Relaxed surfaces of AlSnAgS4 (P4122)

Miller indices refer to the conventional cell with roughly a = 7.4 Å, c = 10.5 Å. A slab's termination, or an adsorbate's site, needn't be the most stable one. Unless it was free, the lattice is the bulk crystal's, which may come from another functional.

A (110) slab (8 Ag, 8 Al, 32 S and 8 Sn atoms), relaxed in r2SCAN:
56
Lattice="10.4974 0 0 0 10.4982 0 0 0 24.8982" pbc="T T F"
Ag 6.617 2.6 7.946
S 2.408 3.817 8.228
S 7.727 8.943 8.231
S 0.01 1.622 8.259
S 5.537 6.542 8.253
S 8.186 4.224 8.449
S 10.365 6.453 8.512
S 5.035 1.076 8.652
Al 0.134 3.958 8.733
Al 7.87 6.67 8.732
S 2.666 9.245 8.694
Sn 2.402 1.379 8.792
Sn 5.291 8.936 8.792
Ag 9.128 -0.001 9.62
Ag 3.947 5.182 9.668
S 10.437 4.077 11.043
S 7.966 6.452 11.042
Sn 0.06 6.692 11.001
Sn 7.864 3.86 11.085
S 2.818 1.144 11.215
Al 5.265 1.267 11.197
S 7.695 1.327 11.249
S 5.302 3.717 11.233
S 2.617 6.757 11.211
S 0.163 9.213 11.246
Al 2.598 9.215 11.152
S 5.047 9.34 11.215
Ag 1.312 2.633 12.448
Ag 6.561 7.865 12.45
S 2.446 9.171 13.649
S 10.295 1.158 13.683
S 5.412 1.285 13.652
Al 7.846 1.283 13.746
S 7.865 3.741 13.687
S 0.053 6.781 13.666
Al 0.016 9.231 13.701
S 8.066 9.355 13.683
Sn 2.616 6.638 13.813
Sn 5.309 3.806 13.898
S 2.717 4.046 13.856
S 5.188 6.421 13.855
Ag 9.196 5.316 15.23
Ag 3.879 0.001 15.278
Sn 0.042 1.562 16.106
Sn 7.65 9.119 16.106
S 7.915 1.253 16.204
Al 2.622 3.828 16.167
Al 5.382 6.541 16.165
S 10.284 9.422 16.247
S 5.116 4.045 16.386
S 2.938 6.274 16.449
S 0.288 3.956 16.645
S 5.259 8.876 16.639
S 2.479 1.555 16.667
S 7.657 6.682 16.67
Ag 1.368 7.898 16.952

A (111) slab (12 Ag, 12 Al, 48 S and 12 Sn atoms), relaxed in r2SCAN with the first 41 atoms held:
84
Lattice="10.4982 0 0 5.2491 11.7366 0 0 0 29.364" pbc="T T F"
S 4.045 3.081 11.647
S 6.569 8.701 11.626
Sn 6.639 2.968 11.756
S 9.178 2.713 11.864
Sn 9.108 8.767 11.895
S 11.702 8.748 12.05
Ag 2.67 1.173 12.412
S 6.453 5.335 12.774
Sn 3.859 5.315 12.93
S 14.427 11.369 12.961
Sn 11.888 11.114 13.069
S 11.818 5.382 13.198
S 9.294 11.002 13.177
Ag 5.249 9.368 13.627
S 6.787 1.761 14.053
Al 9.255 1.79 14.111
S 3.712 7.533 14.246
Al 11.742 7.597 14.234
S 9.319 7.792 14.246
S 1.179 1.917 14.26
Ag 7.828 5.867 14.76
S 9.319 3.943 15.273
Al 11.742 4.138 15.285
S 3.712 4.202 15.273
S 11.677 9.818 15.259
Al 9.255 9.945 15.408
S 6.787 9.974 15.467
Ag 5.249 2.367 15.892
S 9.294 0.733 16.342
S 11.818 6.353 16.321
Sn 1.39 0.621 16.451
S 3.929 0.366 16.559
Sn 3.859 6.419 16.59
S 6.453 6.4 16.745
Ag 13.168 10.562 17.107
S 11.702 2.987 17.469
Sn 9.108 2.968 17.625
S 9.178 9.022 17.655
Sn 6.639 8.767 17.763
S 6.569 3.034 17.893
S 4.045 8.654 17.872
Sn 14.634 11.346 7.152
S 6.698 11.229 7.381
S 3.936 2.15 8.048
Sn 8.956 7.59 8.264
S 9.447 1.818 8.487
S 6.422 7.743 8.473
Sn 1.523 1.763 8.622
S 12.192 4.199 9.133
Ag 4.843 0.304 9.297
Al 4.003 3.971 9.522
S 6.415 4.236 9.509
Al 6.517 9.934 9.481
S 14.613 10.257 9.51
S 8.981 9.875 9.592
Ag 13.434 8.372 10.412
Al 6.482 6.47 10.508
Al 9.297 0.636 10.624
S 4.06 6.252 10.564
S 8.947 6.51 10.642
S 1.193 0.39 10.661
S 6.784 0.586 10.762
Ag 10.681 4.607 11.045
Ag 10.436 6.963 18.316
Al 9.201 11.233 18.682
S 6.721 11.095 18.802
S 8.924 5.105 18.931
Al 6.645 5.259 18.925
S 4.228 5.421 19.047
S 11.605 11.172 19.046
Ag 3.022 3.266 19.103
Al 5.987 1.775 19.723
Al 3.934 7.65 19.933
S 6.496 7.501 20.04
S 9.517 2.072 20.13
S 3.895 1.244 20.198
S 12.169 7.193 20.186
Ag 15.135 11.39 20.206
Sn 11.86 9.447 20.929
S 6.461 3.827 21.104
Ag 8.389 8.566 21.096
S 7.731 2.121 21.189
S 14.271 9.465 21.435
S 10.012 9.804 22.302

A (100) slab (8 Ag, 8 Al, 32 S and 8 Sn atoms), relaxed in r2SCAN with the first 22 atoms held:
56
Lattice="7.4233 0 0 0 10.4974 0 0 0 29.2466" pbc="T T F"
S 3.947 5.301 12.92
S 7.324 5.428 12.915
Al 0 7.873 12.906
Sn 3.712 7.873 12.893
S 0.1 10.318 12.915
S 3.476 10.445 12.92
Ag 5.535 1.312 13.036
Ag 1.888 3.937 13.036
S 5.65 7.821 14.623
S 1.773 7.925 14.623
Sn 1.746 0 14.859
Sn 5.677 5.249 14.859
S 1.773 2.572 15.095
S 5.65 2.677 15.095
Ag 1.888 6.561 16.682
Ag 5.535 9.185 16.682
S 3.476 0.052 16.798
S 0.1 0.18 16.803
Al 0 2.624 16.812
Sn 3.712 2.624 16.825
S 7.324 5.069 16.803
S 3.947 5.196 16.798
S 1.682 8.503 6.714
S 1.75 2.512 7.529
Sn 5.667 5.214 7.495
S 5.621 2.617 7.667
Sn 1.733 0.054 7.777
Ag 1.685 7.129 8.808
Sn 3.711 2.732 9.357
Al 7.381 2.706 9.354
S 7.409 5.125 9.395
S 3.852 5.274 9.384
S 3.52 0.112 9.475
S 0.028 0.243 9.515
Ag 5.525 9.258 9.473
S 1.768 2.472 11.008
S 5.641 2.85 11.052
Al 5.669 5.23 11.113
Al 1.762 0.02 11.213
S 5.664 7.648 11.243
S 1.774 8.059 11.205
S 1.799 2.457 18.498
S 5.636 2.796 18.504
S 1.724 8.102 18.535
S 5.711 7.642 18.562
Al 1.76 0.045 18.687
Al 5.628 5.226 18.686
Ag 5.453 0.765 19.836
Ag 1.957 4.511 19.818
Sn 3.696 7.876 19.99
Al 7.394 8.267 20.011
S 0.213 10.408 20.442
S 7.137 5.04 20.505
S 3.967 5.557 20.52
S 3.436 10.196 20.542
S 7.235 6.798 21.649

A (001) slab (8 Ag, 8 Al, 32 S and 8 Sn atoms), relaxed in r2SCAN with the first 26 atoms held:
56
Lattice="7.4233 0 0 0 14.8466 0 0 0 24.8974" pbc="T T F"
S 1.767 0.1 10.957
S 1.767 7.523 10.957
Sn 3.712 1.746 11.137
Al 0 1.758 11.137
S 1.773 3.476 11.084
Al 0 9.182 11.137
Sn 3.712 9.169 11.137
S 1.773 10.899 11.084
S 5.65 3.476 11.189
S 5.65 10.899 11.189
S 5.656 0.1 11.316
S 5.656 7.523 11.316
Ag 1.888 5.535 12.449
Ag 1.888 12.958 12.449
S 7.324 1.767 13.581
S 7.324 9.191 13.581
S 3.947 1.773 13.709
S 3.947 9.196 13.709
Al 5.665 0 13.761
Sn 5.677 3.712 13.761
S 3.947 5.65 13.813
Al 5.665 7.423 13.761
Sn 5.677 11.135 13.761
S 3.947 13.074 13.813
S 7.324 5.656 13.941
S 7.324 13.079 13.941
Ag 5.525 9.146 7.865
S 0.167 5.634 8.168
S 3.442 5.58 8.209
S 3.413 13.127 8.193
S 0.119 13.174 8.182
S 3.493 1.76 8.512
S 3.318 9.166 8.477
S 0.098 1.788 8.606
Sn 1.768 3.732 8.625
S 0.269 9.21 8.604
Al 1.767 0.01 8.672
Al 1.816 7.156 8.689
Sn 1.734 11.406 8.653
Ag 5.513 5.554 9.661
Ag 5.457 12.981 9.672
Ag 1.872 9.362 15.169
Ag 1.85 1.948 15.314
Al 0.122 5.741 16.221
Al 0.129 12.967 16.221
Sn 3.564 5.831 16.259
S 5.613 7.369 16.257
Sn 3.567 12.921 16.262
S 5.619 11.298 16.359
S 5.688 14.534 16.352
S 5.712 4.14 16.455
S 1.818 4.097 16.676
S 1.724 11.334 16.725
S 1.788 14.612 16.691
S 1.698 7.37 16.751
Ag 5.928 1.899 16.965
